Relaxed crystal structures

Na2PSe2S (C2/m), relaxed in r2SCAN+rVV10:
{"group": "C2/m", "cell": {"a": 6.789, "b": 11.708, "c": 7.714, "beta": 108.44}, "sites": [["Na", "4g", 0, 0.1603, 0], ["Na", "4h", 0, 0.3322, 0.5], ["P", "4i", 0.4476, 0, 0.844], ["Se", "8j", 0.2373, 0.3454, 0.2386], ["S", "4i", 0.293, 0, 0.2335]]}

Na2SeS (P-3m1), relaxed in r2SCAN+rVV10:
{"group": "P-3m1", "cell": {"a": 4.518, "c": 10.367}, "sites": [["Na", "1a", 0, 0, 0], ["Na", "1b", 0, 0, 0.5], ["Na", "2d", "1/3", "2/3", 0.264], ["S", "2d", "1/3", "2/3", 0.6366], ["Se", "2d", "1/3", "2/3", 0.8592]]}

Na2SeS (P-6m2), relaxed in r2SCAN+rVV10:
{"group": "P-6m2", "cell": {"a": 4.519, "c": 10.39}, "sites": [["Na", "2g", 0, 0, 0.2587], ["Na", "1e", "2/3", "1/3", 0], ["Na", "1d", "1/3", "2/3", 0.5], ["Se", "2h", "1/3", "2/3", 0.1175], ["S", "2i", "2/3", "1/3", 0.396]]}

Na3SeS2 (P-62m), relaxed in r2SCAN+rVV10:
{"group": "P-62m", "cell": {"a": 7.651, "c": 5.438}, "sites": [["Na", "3g", 0.3249, 0, 0.5], ["Na", "3f", 0.6386, 0, 0], ["Se", "2e", 0, 0, 0.2213], ["S", "4h", "1/3", "2/3", 0.3019]]}

Na2S2 (P-62m), relaxed in r2SCAN+rVV10:
{"group": "P-62m", "cell": {"a": 7.518, "c": 5.325}, "sites": [["Na", "3g", 0.3104, 0, 0.5], ["Na", "3f", 0.6441, 0, 0], ["S", "2e", 0, 0, 0.1997], ["S", "4h", "1/3", "2/3", 0.2986]]}

Na6SeS5 (P31m), relaxed in r2SCAN+rVV10:
{"group": "P31m", "cell": {"a": 7.584, "c": 5.375}, "sites": [["Na", "3c", 0.3172, 0, 0.507], ["Na", "3c", 0.6397, 0, 1.0002], ["Se", "1a", 0, 0, 0.2021], ["S", "1a", 0, 0, 0.7803], ["S", "2b", "1/3", "2/3", 0.305], ["S", "2b", "1/3", "2/3", 0.7049]]}

Na3SeS2 (P321), relaxed in r2SCAN+rVV10:
{"group": "P321", "cell": {"a": 7.641, "c": 5.433}, "sites": [["Na", "3f", 0.3062, 0, 0.5], ["Na", "3e", 0.6507, 0, 0], ["S", "2c", 0, 0, 0.1965], ["Se", "2d", "1/3", "2/3", 0.2929], ["S", "2d", "1/3", "2/3", 0.7139]]}

Na6SeS5 (P-62m), relaxed in r2SCAN+rVV10:
{"group": "P-62m", "cell": {"a": 7.708, "c": 10.214}, "sites": [["Na", "3f", 0.3399, 0, 0], ["Na", "1b", 0, 0, 0.5], ["Na", "2d", "1/3", "2/3", 0.5], ["Na", "6i", 0.6585, 0, 0.2526], ["Se", "2e", 0, 0, 0.1193], ["S", "4h", "1/3", "2/3", 0.1059], ["S", "6i", 0.3322, 0, 0.3942]]}

Na6SeS5 (P321), relaxed in r2SCAN+rVV10:
{"group": "P321", "cell": {"a": 7.707, "c": 10.21}, "sites": [["Na", "3e", 0.3299, 0, 0], ["Na", "1b", 0, 0, 0.5], ["Na", "2d", "1/3", "2/3", 0.4998], ["Na", "6g", 0.6762, 0.0112, 0.2525], ["S", "2c", 0, 0, 0.106], ["Se", "2d", "1/3", "2/3", 0.1178], ["S", "2d", "1/3", "2/3", 0.8919], ["S", "6g", 0.3321, -0.0037, 0.3942]]}
